Relaxed structures from a DFT study of these cases:
- RuO4 adsorbed on a full inhibitor layer of butylamine (bound by BuNH2 → C4H10N* + ½ H2; 6.1 per nm²) on bare Cu(111)
- the reaction RuO4 → RuO3* + O* at a full inhibitor layer of butylamine (bound by BuNH2 → C4H10N* + ½ H2; 6.1 per nm²) on bare Cu(111)
- the reaction RuO4 → RuO4* (between the inhibitors) at a full inhibitor layer of butylamine (bound by BuNH2 → C4H10N* + ½ H2; 6.1 per nm²) on bare Cu(111)
- the reaction [C4H9N]H* + RuO4 → [C4H9N]ORuO2(OH)* at a full inhibitor layer of butylamine (bound by BuNH2 → C4H10N* + ½ H2; 6.1 per nm²) on bare Cu(111)
- RuO4 adsorbed on a full inhibitor layer of butylamine (bound by BuNH2 → C4H10N* + ½ H2; 6.1 per nm²), less one molecule per cell, on bare Cu(111)
- the reaction RuO4 → RuO3* + O* at a full inhibitor layer of butylamine (bound by BuNH2 → C4H10N* + ½ H2; 6.1 per nm²), less one molecule per cell, on bare Cu(111)

They can include metastable forms and reference structures, such as a clean host or a free molecule. Learned potentials proposed many of the starting structures, and made any amorphous part.

A slab (C36Cu108H90N9O4Ru, net moment 0.9 μB), relaxed in r2SCAN+rVV10 with the first 54 atoms held:
248
Lattice="13.0813 0 0 -6.5407 11.3288 0 0 0 30" pbc="T T F"
Cu 2.907 0 6
Cu 7.267 0 6
Cu 11.628 0 6
Cu 0.727 1.259 6
Cu 5.087 1.259 6
Cu 9.448 1.259 6
Cu -1.454 2.518 6
Cu 2.907 2.518 6
Cu 7.267 2.518 6
Cu 0.727 3.776 6
Cu 5.087 3.776 6
Cu 9.448 3.776 6
Cu -1.454 5.035 6
Cu 2.907 5.035 6
Cu 7.267 5.035 6
Cu -3.634 6.294 6
Cu 0.727 6.294 6
Cu 5.087 6.294 6
Cu -1.454 7.553 6
Cu 2.907 7.553 6
Cu 7.267 7.553 6
Cu -3.634 8.811 6
Cu 0.727 8.811 6
Cu 5.087 8.811 6
Cu -5.814 10.07 6
Cu -1.453 10.07 6
Cu 2.907 10.07 6
Cu 1.454 0 8.056
Cu 5.814 0 8.056
Cu 10.174 0 8.056
Cu -0.727 1.259 8.056
Cu 3.634 1.259 8.056
Cu 7.994 1.259 8.056
Cu 1.454 2.518 8.056
Cu 5.814 2.518 8.056
Cu 10.174 2.518 8.056
Cu -0.727 3.776 8.056
Cu 3.634 3.776 8.056
Cu 7.994 3.776 8.056
Cu -2.907 5.035 8.056
Cu 1.454 5.035 8.056
Cu 5.814 5.035 8.056
Cu -0.727 6.294 8.056
Cu 3.634 6.294 8.056
Cu 7.994 6.294 8.056
Cu -2.907 7.553 8.056
Cu 1.454 7.553 8.056
Cu 5.814 7.553 8.056
Cu -5.087 8.811 8.056
Cu -0.727 8.811 8.056
Cu 3.634 8.811 8.056
Cu -2.907 10.07 8.056
Cu 1.454 10.07 8.056
Cu 5.814 10.07 8.056
Cu -2.155 3.765 10.017
Cu 4.347 0.016 10.103
Cu 8.692 0.025 10.14
Cu 13.059 0.017 10.097
Cu 2.176 1.234 10.07
Cu 6.536 1.257 10.109
Cu 10.877 1.259 10.134
Cu 4.408 2.513 10.108
Cu 8.702 2.47 10.054
Cu 2.172 3.783 10.082
Cu -0.006 5.021 10.098
Cu 4.346 5.022 10.077
Cu 8.694 5.026 10.082
Cu -2.204 6.32 10.092
Cu 4.313 7.565 10.128
Cu -2.189 8.793 10.071
Cu 2.16 8.783 10.076
Cu 6.516 8.784 10.08
Cu -4.333 10.058 10.103
Cu 0.026 10.051 10.117
Cu 4.379 10.052 10.099
Cu 0.042 2.492 10.153
Cu 6.525 3.812 10.187
Cu 2.169 6.279 10.169
Cu 6.575 6.273 10.16
Cu -0.012 7.524 10.175
Cu 8.689 7.571 10.152
Cu 9.502 3.681 11.908
Cu 2.942 2.494 11.98
Cu -1.568 5.114 12.04
Cu 5.057 6.295 12.016
Cu -1.469 10.053 12.005
Cu 2.882 10.062 11.992
Cu 7.271 10.055 11.986
Cu -1.351 2.484 12.109
Cu 7.256 2.56 12.098
Cu 9.314 6.278 12.09
Cu 2.96 0.031 12.191
Cu 5.109 1.283 12.209
Cu 0.836 3.727 12.218
Cu 2.948 5.043 12.19
Cu 0.654 6.193 12.209
Cu -1.446 7.611 12.221
Cu 0.725 8.839 12.212
Cu 5.045 8.83 12.218
Cu -3.649 8.866 12.228
Cu 5.153 11.32 12.157
Cu 7.261 0.005 12.258
Cu 0.784 1.233 12.265
Cu 5.099 3.793 12.264
Cu 2.874 7.568 12.269
Cu 7.224 7.602 12.262
Cu 9.479 1.164 12.443
Cu 7.177 5.105 12.624
O -1.995 3.722 13.393
O 8.622 2.708 13.482
N 0.459 4.935 13.747
N -2.506 8.364 13.742
N 10.677 0.244 13.789
N 1.897 0.543 13.771
N 6.076 0.549 13.77
N 3.926 4.318 13.768
N 1.696 8.156 13.785
N 6.057 8.202 13.779
H -0.517 4.654 13.873
O 9.694 5.863 13.888
H -2.884 7.471 14.079
H 3.792 10.671 14.107
H -0.946 11.056 14.117
H 3.412 3.537 14.161
H 1.147 7.384 14.154
H 5.655 7.375 14.208
H -4.958 10.998 14.177
Ru 9.393 4.141 14.469
H 6.663 10.057 14.498
H 5.184 5.716 14.641
H 11.426 1.966 14.732
N 7.478 4.791 14.711
H 3.436 1.544 14.844
H 1.876 2.392 14.775
H 1.764 10.017 14.807
C 2.344 1.404 14.879
H 7.442 1.659 14.939
H 5.809 2.313 14.905
H 6.882 3.994 14.928
C 4.218 5.257 14.86
H 3.479 6.071 14.893
C 2.131 8.987 14.926
H 3.229 9.031 14.94
C 6.613 9.023 14.859
C -2.078 9.125 14.919
H -0.99 9.292 14.893
H -2.559 10.114 14.928
C 11.228 0.918 14.97
C 6.387 1.378 14.953
C 0.996 5.017 15.106
H 7.643 8.708 15.091
H 12.201 0.469 15.221
H 1.859 4.359 15.223
H 1.373 6.019 15.322
H 8.257 6.459 15.651
C 7.439 5.755 15.823
H 6.52 6.348 15.797
H -1.007 5.119 15.888
H 9.438 1.439 16.038
H -0.235 3.573 16.121
O 9.932 3.791 16.052
C 5.778 8.99 16.141
H 4.971 9.724 16.075
H 0.864 0.691 16.238
C 1.953 0.815 16.224
C 10.325 0.817 16.187
C 4.271 4.571 16.221
C -0.05 4.654 16.151
H -1.931 7.408 16.202
H 5.286 8.012 16.22
H -3.498 8.199 16.239
H 0.569 8.304 16.235
C -2.418 8.394 16.215
H 4.997 0.442 16.301
C 6.069 0.666 16.254
H 3.457 3.841 16.273
H 5.193 3.987 16.305
C 1.662 8.418 16.257
H 0.046 11.028 16.259
H -4.156 11.135 16.302
H 3.432 11.116 16.294
H 2.07 7.41 16.359
H 7.979 4.084 17.072
C 7.578 5.091 17.203
H 11.491 2.23 17.281
H 3.222 6.1 17.297
H 7.063 10.224 17.344
C 2.372 1.645 17.428
H 7.557 1.679 17.414
H 3.455 1.809 17.406
H 5.99 2.45 17.448
H 1.908 2.635 17.353
C 4.139 5.514 17.41
H 4.959 6.238 17.407
H 7.432 8.52 17.416
C 6.602 9.236 17.399
H -0.94 9.396 17.407
H 1.671 10.23 17.43
C 11.059 1.241 17.451
C 6.484 1.473 17.477
C -2.007 9.163 17.464
C 2.082 9.217 17.483
H 3.17 9.331 17.473
H -2.517 10.132 17.475
H 11.898 0.554 17.619
C 0.345 5.097 17.555
H 0.333 6.191 17.591
H 6.599 4.982 17.672
H 9.469 5.974 17.661
H 1.38 4.804 17.763
C 8.499 5.843 18.151
H 8.1 6.848 18.331
H -1.619 4.716 18.393
H 9.389 2.037 18.561
C -0.568 4.54 18.64
C 10.173 1.288 18.686
H -0.437 3.46 18.745
C 4.104 4.782 18.747
C 5.799 9.124 18.687
H 4.997 9.867 18.72
C 6.167 0.792 18.801
H 0.892 0.891 18.825
C 1.977 1.005 18.753
H 3.246 4.106 18.801
H -1.823 7.445 18.782
H 5.337 8.137 18.785
C -2.294 8.433 18.768
H 0.584 8.429 18.85
C 1.667 8.556 18.79
H 2.421 0.011 18.86
H 9.685 0.325 18.869
H 5.092 0.625 18.914
H 5.002 4.178 18.898
H 2.118 7.564 18.888
H -3.366 8.284 18.911
H 0.118 11.148 18.878
H 9.117 4.136 19.325
C 8.68 5.125 19.479
H 6.501 1.399 19.646
H 10.742 1.55 19.582
H 2.305 1.61 19.601
H -0.362 4.996 19.611
H 4.029 5.481 19.582
H -1.917 8.998 19.623
H 6.431 9.287 19.563
H 1.981 9.15 19.652
H 7.722 4.989 19.989
H 9.34 5.679 20.151

A slab (C36Cu108H90N9), relaxed in r2SCAN+rVV10 with the first 54 atoms held:
243
Lattice="13.0813 0 0 -6.5407 11.3288 0 0 0 27.5" pbc="T T F"
Cu 2.907 0 6
Cu 7.267 0 6
Cu 11.628 0 6
Cu 0.727 1.259 6
Cu 5.087 1.259 6
Cu 9.448 1.259 6
Cu -1.454 2.518 6
Cu 2.907 2.518 6
Cu 7.267 2.518 6
Cu 0.727 3.776 6
Cu 5.087 3.776 6
Cu 9.448 3.776 6
Cu -1.454 5.035 6
Cu 2.907 5.035 6
Cu 7.267 5.035 6
Cu -3.634 6.294 6
Cu 0.727 6.294 6
Cu 5.087 6.294 6
Cu -1.454 7.553 6
Cu 2.907 7.553 6
Cu 7.267 7.553 6
Cu -3.634 8.811 6
Cu 0.727 8.811 6
Cu 5.087 8.811 6
Cu -5.814 10.07 6
Cu -1.453 10.07 6
Cu 2.907 10.07 6
Cu 1.454 0 8.055
Cu 5.814 0 8.055
Cu 10.174 0 8.055
Cu -0.727 1.259 8.055
Cu 3.634 1.259 8.055
Cu 7.994 1.259 8.055
Cu 1.454 2.518 8.055
Cu 5.814 2.518 8.055
Cu 10.174 2.518 8.055
Cu -0.727 3.776 8.055
Cu 3.634 3.776 8.055
Cu 7.994 3.776 8.055
Cu -2.907 5.035 8.055
Cu 1.454 5.035 8.055
Cu 5.814 5.035 8.055
Cu -0.727 6.294 8.055
Cu 3.634 6.294 8.055
Cu 7.994 6.294 8.055
Cu -2.907 7.553 8.055
Cu 1.454 7.553 8.055
Cu 5.814 7.553 8.055
Cu -5.087 8.811 8.055
Cu -0.727 8.811 8.055
Cu 3.634 8.811 8.055
Cu -2.907 10.07 8.055
Cu 1.454 10.07 8.055
Cu 5.814 10.07 8.055
Cu -2.203 6.294 10.022
Cu 8.692 0.018 10.124
Cu 13.053 0.018 10.116
Cu 2.175 1.231 10.069
Cu 6.532 1.239 10.077
Cu 10.892 1.234 10.09
Cu 0.038 2.504 10.141
Cu 4.399 2.493 10.118
Cu 8.746 2.498 10.118
Cu 10.861 3.749 10.071
Cu 2.166 3.789 10.106
Cu 6.516 3.804 10.125
Cu 0.004 5.018 10.069
Cu 4.338 5.014 10.074
Cu 8.701 5.021 10.093
Cu 6.568 6.283 10.119
Cu 0.037 7.531 10.098
Cu 4.315 7.567 10.127
Cu 8.687 7.596 10.145
Cu -2.184 8.818 10.079
Cu 2.168 8.797 10.078
Cu 6.514 8.789 10.08
Cu -4.338 10.065 10.108
Cu 4.387 10.051 10.117
Cu 2.184 6.274 10.191
Cu -0.005 10.051 10.173
Cu -2.178 11.318 10.167
Cu 2.912 2.504 11.991
Cu 7.28 2.528 12.002
Cu -1.445 2.561 12.042
Cu -1.553 5.034 11.974
Cu 5.078 6.283 11.994
Cu -3.622 6.355 12.036
Cu -1.427 7.475 11.986
Cu 2.894 10.058 12.003
Cu 7.255 10.061 11.998
Cu 2.903 0.043 12.187
Cu 7.296 0.025 12.224
Cu 0.712 1.264 12.248
Cu 5.106 1.261 12.232
Cu 0.732 3.753 12.232
Cu 5.132 3.787 12.223
Cu 9.451 3.802 12.241
Cu 2.957 5.02 12.238
Cu 0.662 6.198 12.194
Cu 7.268 7.59 12.242
Cu 0.735 8.792 12.201
Cu 5.058 8.818 12.246
Cu -1.465 9.977 12.202
Cu 5.084 11.327 12.208
Cu 9.473 1.318 12.255
Cu 7.287 5.086 12.263
Cu 2.895 7.544 12.278
Cu -3.629 8.82 12.269
N 1.84 0.637 13.766
N 10.548 0.606 13.77
N 6.213 0.67 13.774
N 4.049 4.374 13.784
N 8.428 4.524 13.798
N 0.271 4.978 13.759
N 1.738 8.142 13.795
N 6.098 8.122 13.78
N -2.314 9.098 13.796
H -0.728 4.843 13.936
H -1.904 8.196 14.046
H 3.634 3.55 14.202
H 9.37 6.349 14.246
H 5.711 7.283 14.198
H 1.181 7.404 14.217
H -5.014 11.108 14.206
H 3.47 11.187 14.199
H 8.026 3.752 14.32
H -0.689 11.182 14.259
H -1.184 2.078 14.423
H 6.622 9.994 14.542
H 2.098 2.542 14.581
H 6.32 2.626 14.561
H 7.826 1.699 14.687
C 9.127 5.393 14.746
H 3.16 9.409 14.662
C 11.289 1.263 14.848
C 2.366 1.507 14.825
C 6.731 1.624 14.77
H 5.627 5.354 14.798
H 4.079 6.222 14.821
H 1.496 9.987 14.834
H 3.469 1.466 14.868
C 4.538 5.221 14.884
C 6.637 8.944 14.865
C 2.127 9.082 14.853
H -2.641 10.832 14.923
H 10.096 4.957 15.041
C 0.892 4.982 15.084
H 1.807 5.581 15.054
H 7.687 8.679 15.063
C -2.67 9.749 15.06
H 12.01 0.552 15.282
H -3.706 9.513 15.344
H 1.197 3.968 15.379
H 9.857 2.677 15.607
H 7.386 6.169 15.725
H -0.347 6.529 15.934
C 10.416 1.805 15.971
C 8.33 5.688 16.005
H 4.827 9.138 16.008
H -0.747 9.674 16.047
H -0.98 4.908 16.121
H 9.669 1.044 16.239
C 1.798 1.13 16.185
C 6.377 1.237 16.194
H 0.714 1.277 16.162
C 4.217 4.61 16.239
C -0.052 5.496 16.16
C 2.06 8.462 16.239
C 5.862 8.815 16.169
C -1.782 9.362 16.237
H 1.959 0.056 16.329
H 5.287 1.154 16.279
H 4.624 3.592 16.264
H 3.134 4.503 16.324
H 2.789 7.644 16.302
H -1.761 8.269 16.333
H 6.78 0.236 16.393
H 5.818 7.754 16.445
H 1.071 8.008 16.372
H 8.067 4.736 16.486
H -3.887 7.568 16.556
H -1.038 2.849 16.917
C 9.096 6.565 16.986
H 6.514 10.665 17.043
H 7.975 2.365 17.073
H 6.432 3.18 17.116
H -2.964 6.18 17.091
C 6.908 2.204 17.243
C 11.236 2.164 17.205
H 3.236 9.986 17.209
H 2.179 2.942 17.278
C 6.502 9.604 17.305
H 1.51 10.224 17.334
H 3.474 1.782 17.374
C 2.382 1.874 17.376
C 4.727 5.398 17.437
H 5.817 5.488 17.383
H 4.335 6.42 17.391
H 7.555 9.306 17.386
C 2.29 9.456 17.369
H -2.374 11.067 17.39
C -2.302 9.985 17.53
H 11.731 1.256 17.57
C 0.535 5.403 17.562
H 1.478 5.962 17.599
H -3.328 9.638 17.698
H 0.79 4.359 17.774
H 9.918 3.694 18.001
C 10.418 2.778 18.332
H 7.422 7.029 18.284
C 8.445 6.654 18.358
H -0.697 6.951 18.421
C -0.412 5.919 18.632
H -0.416 9.941 18.6
C 1.827 1.371 18.702
H 0.741 1.496 18.744
C 6.689 1.706 18.665
H 9.645 2.087 18.676
H -1.329 5.326 18.664
C 2.29 8.786 18.736
C 5.822 9.43 18.655
H 4.824 9.87 18.656
H 2.039 0.307 18.837
H 7.238 0.777 18.842
H 4.711 3.745 18.842
C 4.331 4.766 18.765
H 8.4 5.67 18.835
H 3.08 8.034 18.804
C -1.467 9.696 18.766
H 5.632 1.498 18.854
H 3.244 4.72 18.869
H 1.339 8.281 18.92
H 5.714 8.374 18.917
H -4.085 7.323 19.024
H -1.523 8.643 19.047
H 11.044 3.03 19.19
H 7.023 2.437 19.404
H 6.396 9.912 19.45
H 2.259 1.91 19.548
H 2.446 9.505 19.543
H 4.724 5.333 19.613
H 0.04 5.892 19.626
H -1.811 10.281 19.622

A slab (C36Cu108H90N9O4Ru), relaxed in r2SCAN+rVV10 with the first 54 atoms held:
248
Lattice="13.0813 0 0 -6.5407 11.3288 0 0 0 30" pbc="T T F"
Cu 2.907 0 6
Cu 7.267 0 6
Cu 11.628 0 6
Cu 0.727 1.259 6
Cu 5.087 1.259 6
Cu 9.448 1.259 6
Cu -1.454 2.518 6
Cu 2.907 2.518 6
Cu 7.267 2.518 6
Cu 0.727 3.776 6
Cu 5.087 3.776 6
Cu 9.448 3.776 6
Cu -1.454 5.035 6
Cu 2.907 5.035 6
Cu 7.267 5.035 6
Cu -3.634 6.294 6
Cu 0.727 6.294 6
Cu 5.087 6.294 6
Cu -1.454 7.553 6
Cu 2.907 7.553 6
Cu 7.267 7.553 6
Cu -3.634 8.811 6
Cu 0.727 8.811 6
Cu 5.087 8.811 6
Cu -5.814 10.07 6
Cu -1.453 10.07 6
Cu 2.907 10.07 6
Cu 1.454 0 8.056
Cu 5.814 0 8.056
Cu 10.174 0 8.056
Cu -0.727 1.259 8.056
Cu 3.634 1.259 8.056
Cu 7.994 1.259 8.056
Cu 1.454 2.518 8.056
Cu 5.814 2.518 8.056
Cu 10.174 2.518 8.056
Cu -0.727 3.776 8.056
Cu 3.634 3.776 8.056
Cu 7.994 3.776 8.056
Cu -2.907 5.035 8.056
Cu 1.454 5.035 8.056
Cu 5.814 5.035 8.056
Cu -0.727 6.294 8.056
Cu 3.634 6.294 8.056
Cu 7.994 6.294 8.056
Cu -2.907 7.553 8.056
Cu 1.454 7.553 8.056
Cu 5.814 7.553 8.056
Cu -5.087 8.811 8.056
Cu -0.727 8.811 8.056
Cu 3.634 8.811 8.056
Cu -2.907 10.07 8.056
Cu 1.454 10.07 8.056
Cu 5.814 10.07 8.056
Cu 10.914 3.747 10.035
Cu -2.197 6.288 10.042
Cu 13.053 0.029 10.089
Cu 2.178 1.233 10.076
Cu 6.523 1.238 10.105
Cu 10.86 1.246 10.138
Cu 4.394 2.501 10.11
Cu 8.707 2.476 10.057
Cu 2.16 3.788 10.098
Cu -0.01 5.013 10.1
Cu 4.353 5.013 10.075
Cu 8.714 5.043 10.102
Cu 2.198 6.274 10.146
Cu 6.574 6.28 10.121
Cu 0.042 7.533 10.097
Cu 4.323 7.567 10.118
Cu -2.185 8.793 10.093
Cu 2.163 8.789 10.07
Cu 6.516 8.797 10.067
Cu -4.337 10.065 10.098
Cu 4.364 10.063 10.094
Cu 8.667 0.019 10.157
Cu 0.028 2.498 10.173
Cu 6.53 3.792 10.153
Cu 8.684 7.588 10.16
Cu -0.013 10.047 10.203
Cu -2.181 11.311 10.16
Cu 2.918 2.517 11.992
Cu 9.443 3.691 11.97
Cu -1.568 5.013 12.038
Cu 5.09 6.294 12.002
Cu -1.329 7.485 12.03
Cu 2.861 10.032 11.998
Cu 7.248 10.083 11.975
Cu -1.396 2.499 12.122
Cu 7.255 2.526 12.069
Cu 9.376 6.383 12.14
Cu 11.694 0.006 12.152
Cu 2.921 0.065 12.197
Cu 5.088 1.296 12.199
Cu 5.148 3.816 12.238
Cu 2.983 5.017 12.201
Cu 0.778 6.172 12.159
Cu 0.732 8.799 12.235
Cu 5.056 8.849 12.167
Cu -1.52 9.934 12.208
Cu 0.754 1.259 12.272
Cu 0.766 3.741 12.26
Cu 7.328 5.091 12.297
Cu 2.913 7.566 12.253
Cu 7.213 7.602 12.251
Cu -3.734 8.893 12.274
Cu 0.671 11.315 12.32
Cu 9.499 1.052 12.481
O -2.224 6.372 13.28
O 8.597 2.477 13.452
O 10.908 3.611 13.501
N 10.732 0.098 13.829
N 1.856 0.607 13.787
N 6.041 0.674 13.807
N 4.041 4.381 13.776
N 0.46 4.982 13.76
N 1.726 8.103 13.788
N 6.04 8.259 13.754
N -2.467 9.08 13.785
H -0.54 5.117 13.902
H -2.24 8.088 13.906
H 1.276 7.259 14.133
H 3.924 10.484 14.1
H 3.6 3.571 14.196
H 5.512 7.517 14.198
H -4.987 11.063 14.204
H -1.026 11.21 14.152
N 7.87 4.836 14.337
H 7.048 4.255 14.544
H 6.504 10.144 14.542
H 1.979 2.496 14.687
Ru 9.446 3.655 14.707
H 5.286 5.813 14.667
H 2.018 9.963 14.738
H 11.385 1.818 14.834
C 4.306 5.353 14.849
H 3.566 6.169 14.829
C 6.628 9.091 14.817
C 2.338 1.477 14.872
H 3.441 1.512 14.886
H 7.242 2.031 14.872
H 7.243 6.735 14.949
H 7.709 8.9 14.897
C 11.232 0.755 15.038
C 6.265 1.562 14.97
H 5.522 2.374 14.97
C 2.145 8.896 14.957
H 1.921 4.37 15.149
C 0.998 4.945 15.12
C -2.306 9.691 15.096
H -2.853 10.637 15.141
H 8.939 6.394 15.188
H 3.217 8.73 15.151
H 12.229 0.362 15.283
C 7.936 5.965 15.286
H -1.246 9.931 15.258
H 1.28 5.952 15.451
H -1.02 4.684 15.821
H 9.383 1.062 16.108
H 0.005 3.303 16.131
C -0.009 4.4 16.135
H 0.319 8.79 16.099
H 4.944 9.208 16.148
C 1.839 1.007 16.229
H 0.746 1.058 16.237
C 4.31 4.719 16.236
H -2.156 7.841 16.179
C 1.378 8.531 16.222
H -3.751 8.565 16.243
C 5.971 8.828 16.165
C 10.344 0.556 16.256
C 6.201 0.845 16.307
H 3.57 3.913 16.261
H 1.41 7.445 16.343
H 5.891 7.743 16.291
C -2.684 8.799 16.274
H -4.442 11.275 16.343
H 0.349 11.319 16.288
O 9.738 3.473 16.356
H 5.275 4.241 16.419
H 3.584 10.82 16.361
H 5.199 0.436 16.464
C 7.642 5.556 16.739
H 7.592 4.465 16.799
H 6.657 5.922 17.042
H 2.981 6.095 17.201
H 11.418 2.062 17.326
H 2.067 2.825 17.345
H 4.654 6.567 17.3
H 6.774 10.483 17.274
C 2.383 1.78 17.422
H 3.48 1.786 17.393
H 7.56 2.143 17.353
C 3.99 5.7 17.357
H 9.674 5.796 17.37
H 7.739 9.036 17.367
C 6.707 9.399 17.368
C 11.031 1.06 17.521
C 6.545 1.753 17.481
H 5.878 2.621 17.47
C 0.224 4.949 17.54
H 0.044 6.031 17.515
H 3.022 8.993 17.519
C 1.937 9.149 17.499
H -1.232 9.723 17.54
H 1.787 10.231 17.488
C -2.298 9.479 17.587
H 11.895 0.422 17.727
C 8.675 6.037 17.745
H -2.81 10.445 17.653
H 1.276 4.828 17.826
H 8.622 7.124 17.819
H -1.716 4.343 18.303
H 9.312 1.805 18.596
C -0.665 4.317 18.603
C 10.135 1.104 18.748
C 4.099 5.067 18.737
C 6.043 9.038 18.689
H 5.015 9.409 18.728
C 6.412 1.05 18.826
H 0.812 1.208 18.806
C 1.904 1.21 18.752
H -0.399 3.27 18.763
H 3.423 4.213 18.834
H 1.553 7.486 18.838
H -2.132 7.683 18.801
H 6.012 7.954 18.83
C 1.333 8.555 18.764
H 0.247 8.667 18.782
H 2.239 0.177 18.884
H 7.071 0.18 18.886
H 5.114 4.703 18.92
C -2.562 8.686 18.86
H 9.704 0.123 18.968
H 5.389 0.697 18.983
H 8.571 4.328 19.061
C 8.477 5.416 19.119
H -3.63 8.575 19.059
H 7.485 5.646 19.52
H 3.851 5.78 19.526
H 6.581 9.468 19.536
H 10.689 1.428 19.632
H 2.279 1.792 19.596
H -0.567 4.834 19.56
H 6.669 1.716 19.653
H 1.732 9.04 19.658
H -2.12 9.191 19.723
H 9.217 5.777 19.835
